Relaxed structures: Pnma SrHfO3(010) on Pnnm FeP2(101)

1 cell of SrHfO3(010) on 1 of FeP2(101), with [100] along [10-1]; the film is strained by −2.5% and −2.7% in the plane and +1.9% along its normal. The learned potential PET-MAD placed the film on the substrate, for up to three pairs of terminations. DFT then relaxed up to 6 Å on each side of the interface, with the rest of the substrate held and the rest of the film rigid, and the same atoms of each slab alone.

The interface (20 Fe, 10 Hf, 30 O, 40 P and 10 Sr atoms), relaxed in r2SCAN+rVV10:
110
Lattice="5.6158 0 0 0 5.6211 0 0 0 56" pbc="T T F"
P 5.399 3.595 6.761
P 2.589 4.847 6.759
Fe 3.391 2.865 7.106
Fe 0.584 5.574 7.103
P 4.145 0.76 7.243
P 1.336 2.056 7.243
P 4.111 3.536 9
P 1.305 4.899 8.998
Fe 4.841 0.008 9.408
Fe 2.03 2.805 9.407
P 2.793 0.748 9.787
P 5.598 2.064 9.788
P 2.808 3.545 11.346
P 0 4.886 11.346
Fe 3.544 0 11.751
Fe 0.736 2.811 11.751
P 1.471 0.735 12.157
P 4.279 2.076 12.157
P 1.499 3.545 13.72
P 4.307 4.886 13.72
Fe 2.235 0 14.125
Fe 5.043 2.811 14.125
P 0.163 0.735 14.531
P 2.971 2.076 14.531
P 0.191 3.545 16.094
P 2.999 4.886 16.094
Fe 0.927 0 16.499
Fe 3.735 2.811 16.499
P 4.47 0.735 16.905
P 1.662 2.076 16.905
P 4.498 3.545 18.468
P 1.69 4.886 18.468
Fe 5.234 0 18.873
Fe 2.426 2.811 18.873
P 3.162 0.735 19.279
P 0.354 2.076 19.279
P 3.19 3.545 20.842
P 0.382 4.886 20.842
Fe 3.925 0 21.247
Fe 1.117 2.811 21.247
P 1.853 0.735 21.653
P 4.661 2.076 21.653
P 1.881 3.545 23.216
P 4.689 4.886 23.216
Fe 2.617 0 23.621
Fe 5.425 2.811 23.621
P 0.557 0.737 24.029
P 3.356 2.074 24.02
P 0.561 3.549 25.566
P 3.379 4.866 25.581
Fe 4.103 2.817 25.986
Fe 1.327 5.596 26.013
P 4.861 0.717 26.382
P 2.011 2.083 26.458
P 4.862 3.61 27.945
P 2.111 4.926 28.016
P 0.775 2.144 28.339
Fe 0.04 0.037 28.351
Fe 2.901 2.869 28.556
P 3.621 0.79 28.841
O 3.349 0.352 30.481
O 0.431 5.343 30.513
Hf 4.447 4.096 30.607
Hf 1.472 1.428 30.669
O 2.714 3.072 30.659
O 5.604 2.627 31.273
O 1.679 1.084 32.715
Sr 1.571 4.185 32.659
O 4.167 4.439 32.679
Sr 4.301 1.301 32.782
O 0.396 3.06 34.525
O 3.214 2.458 34.636
Hf 1.498 1.372 34.787
Hf 4.294 4.151 34.772
O 5.429 0.237 34.954
O 2.629 5.295 35.041
Sr 4.161 1.331 36.853
O 1.578 1.683 36.853
O 4.389 3.839 36.854
Sr 1.354 4.191 36.853
O 5.445 0.213 38.67
O 2.639 5.311 38.67
Hf 1.495 1.357 38.928
Hf 4.303 4.166 38.929
O 3.161 2.499 39.188
O 0.354 3.024 39.19
O 1.411 1.029 41.006
Sr 4.444 1.379 41.005
Sr 1.638 4.142 41.005
O 4.22 4.492 41.006
O 3.16 2.501 42.821
O 0.356 3.026 42.824
Hf 1.495 1.356 43.081
Hf 4.304 4.167 43.082
O 5.446 0.214 43.341
O 2.642 5.314 43.346
Sr 4.162 1.345 45.146
Sr 1.354 4.179 45.146
O 1.563 1.657 45.152
O 4.373 3.869 45.153
O 5.373 0.281 47.047
O 2.566 5.244 47.048
Hf 1.496 1.37 47.269
Hf 4.304 4.154 47.27
O 3.24 2.415 47.431
O 0.434 3.111 47.432
Sr 4.444 1.272 49.212
Sr 1.633 4.256 49.213
O 1.383 1.105 49.31
O 4.192 4.417 49.311

The strained slab of Pnma SrHfO3(010) alone (10 Hf, 30 O and 10 Sr atoms), relaxed in r2SCAN+rVV10:
50
Lattice="5.6158 0 0 0 5.6211 0 0 0 32" pbc="T T F"
O 5.522 0.179 6.537
O 2.714 5.335 6.546
Hf 1.556 1.288 6.868
Hf 4.365 4.227 6.868
O 3.077 2.616 7.064
O 0.269 2.898 7.069
Sr 4.472 1.415 8.746
Sr 1.666 4.1 8.747
O 1.489 0.996 8.836
O 4.299 4.52 8.836
O 3.216 2.487 10.635
O 0.409 3.029 10.636
Hf 1.536 1.353 10.918
Hf 4.345 4.163 10.919
O 5.484 0.216 11.179
O 2.677 5.3 11.179
Sr 4.197 1.328 12.978
O 1.614 1.68 12.978
O 4.425 3.836 12.979
Sr 1.39 4.188 12.978
O 5.481 0.21 14.795
O 2.676 5.308 14.795
Hf 1.531 1.353 15.053
Hf 4.34 4.163 15.054
O 3.197 2.496 15.313
O 0.39 3.021 15.315
O 1.448 1.026 17.131
Sr 4.481 1.376 17.13
Sr 1.674 4.139 17.13
O 4.256 4.489 17.131
O 3.197 2.498 18.947
O 0.392 3.023 18.949
Hf 1.532 1.353 19.206
Hf 4.34 4.164 19.207
O 5.482 0.211 19.466
O 2.678 5.311 19.471
Sr 4.198 1.342 21.271
O 1.6 1.653 21.277
O 4.409 3.865 21.277
Sr 1.39 4.176 21.271
O 5.41 0.278 23.172
O 2.603 5.241 23.173
Hf 1.533 1.367 23.394
Hf 4.341 4.151 23.395
O 3.277 2.412 23.556
O 0.47 3.108 23.558
Sr 4.48 1.269 25.337
Sr 1.67 4.253 25.338
O 1.419 1.102 25.435
O 4.228 4.413 25.436

The interface (20 Fe, 10 Hf, 30 O, 40 P and 10 Sr atoms), relaxed in r2SCAN+rVV10:
110
Lattice="5.6158 0 0 0 5.6211 0 0 0 57.6" pbc="T T F"
P 5.399 3.595 7.259
P 2.589 4.847 7.257
Fe 3.391 2.865 7.604
Fe 0.584 5.574 7.601
P 4.145 0.76 7.741
P 1.336 2.056 7.742
P 4.111 3.536 9.499
P 1.305 4.899 9.496
Fe 4.841 0.008 9.907
Fe 2.03 2.805 9.906
P 2.793 0.748 10.285
P 5.598 2.064 10.286
P 2.808 3.545 11.844
P 0 4.886 11.844
Fe 3.544 0 12.249
Fe 0.736 2.811 12.249
P 1.471 0.735 12.655
P 4.279 2.076 12.655
P 1.499 3.545 14.218
P 4.307 4.886 14.218
Fe 2.235 0 14.623
Fe 5.043 2.811 14.623
P 0.163 0.735 15.029
P 2.971 2.076 15.029
P 0.191 3.545 16.592
P 2.999 4.886 16.592
Fe 0.927 0 16.997
Fe 3.735 2.811 16.997
P 4.47 0.735 17.403
P 1.662 2.076 17.403
P 4.498 3.545 18.966
P 1.69 4.886 18.966
Fe 5.234 0 19.371
Fe 2.426 2.811 19.371
P 3.162 0.735 19.777
P 0.354 2.076 19.777
P 3.19 3.545 21.34
P 0.382 4.886 21.34
Fe 3.925 0 21.745
Fe 1.117 2.811 21.745
P 1.853 0.735 22.151
P 4.661 2.076 22.151
P 1.881 3.545 23.714
P 4.689 4.886 23.714
Fe 2.617 0 24.119
Fe 5.425 2.811 24.119
P 0.558 0.732 24.523
P 3.357 2.085 24.54
P 0.566 3.549 26.107
P 3.377 4.882 26.069
Fe 4.142 2.831 26.495
Fe 1.332 5.614 26.497
P 4.86 0.755 26.814
P 2.045 2.068 26.91
P 1.947 4.874 28.587
Fe 5.525 0.126 28.735
P 4.743 3.612 28.718
Fe 2.685 2.768 28.832
P 3.514 0.767 29.051
P 0.696 2.101 29.607
O 0.528 2.216 31.356
Sr 0.706 5.169 31.558
Sr 3.486 2.404 31.66
O 3.154 5.554 31.683
O 5.03 4.08 33.376
O 2.23 3.493 33.469
Hf 3.332 5.227 33.611
Hf 0.54 2.423 33.7
O 1.617 0.72 33.915
O 4.47 1.299 33.865
Sr 3.206 2.4 35.733
O 0.57 2.733 35.717
Sr 0.374 5.251 35.74
O 3.414 4.907 35.755
O 1.67 0.751 37.553
O 4.476 1.274 37.553
Hf 0.526 2.418 37.81
Hf 3.335 5.227 37.811
O 2.192 3.56 38.071
O 5.001 4.085 38.073
O 0.442 2.09 39.888
Sr 3.475 2.44 39.888
Sr 0.669 5.203 39.888
O 3.251 5.553 39.889
O 2.192 3.562 41.704
O 5.003 4.088 41.707
Hf 0.526 2.418 41.963
Hf 3.335 5.228 41.964
O 1.673 0.754 42.229
O 4.477 1.275 42.224
Sr 3.192 2.392 44.04
O 0.609 2.744 44.041
O 3.42 4.9 44.041
Sr 0.385 5.252 44.04
O 1.67 0.751 45.858
O 4.476 1.274 45.858
Hf 0.525 2.42 46.106
Hf 3.333 5.223 46.108
O 2.212 3.543 46.375
O 5.022 4.103 46.38
O 0.474 2.084 48.186
O 3.277 5.564 48.186
Sr 3.458 2.477 48.282
Sr 0.648 5.172 48.283
O 2.08 3.664 49.974
O 4.889 3.987 49.977
Hf 0.54 2.357 50.161
Hf 3.346 5.291 50.162
O 4.489 1.265 50.448
O 1.683 0.765 50.462

The strained slab of Pnma SrHfO3(010) alone (10 Hf, 30 O and 10 Sr atoms), relaxed in r2SCAN+rVV10:
50
Lattice="5.6158 0 0 0 5.6211 0 0 0 32" pbc="T T F"
O 0.504 2.17 6.557
O 3.312 5.461 6.557
Sr 3.543 2.324 6.669
Sr 0.736 5.307 6.669
O 2.346 3.47 8.442
O 5.155 4.162 8.441
Hf 0.602 2.425 8.603
Hf 3.41 5.206 8.604
O 1.675 0.681 8.815
O 4.484 1.329 8.815
Sr 3.268 2.395 10.726
O 0.659 2.708 10.711
O 3.469 4.923 10.711
Sr 0.461 5.236 10.727
O 1.744 0.744 12.531
O 4.549 1.267 12.531
Hf 0.599 2.411 12.789
Hf 3.408 5.22 12.79
O 2.265 3.553 13.049
O 5.074 4.078 13.051
O 0.516 2.083 14.867
Sr 3.549 2.433 14.866
Sr 0.742 5.196 14.866
O 3.325 5.546 14.867
O 2.265 3.555 16.682
O 5.076 4.081 16.685
Hf 0.6 2.411 16.942
Hf 3.409 5.221 16.943
O 1.746 0.747 17.207
O 4.55 1.268 17.202
Sr 3.265 2.385 19.018
O 0.682 2.737 19.019
O 3.493 4.893 19.019
Sr 0.458 5.245 19.018
O 1.744 0.744 20.836
O 4.549 1.267 20.836
Hf 0.598 2.413 21.084
Hf 3.407 5.217 21.086
O 2.286 3.536 21.353
O 5.095 4.096 21.358
O 0.547 2.077 23.164
O 3.35 5.557 23.164
Sr 3.531 2.47 23.26
Sr 0.722 5.165 23.261
O 2.154 3.657 24.952
O 4.962 3.98 24.955
Hf 0.613 2.35 25.139
Hf 3.42 5.284 25.14
O 1.757 0.758 25.44
O 4.563 1.258 25.426
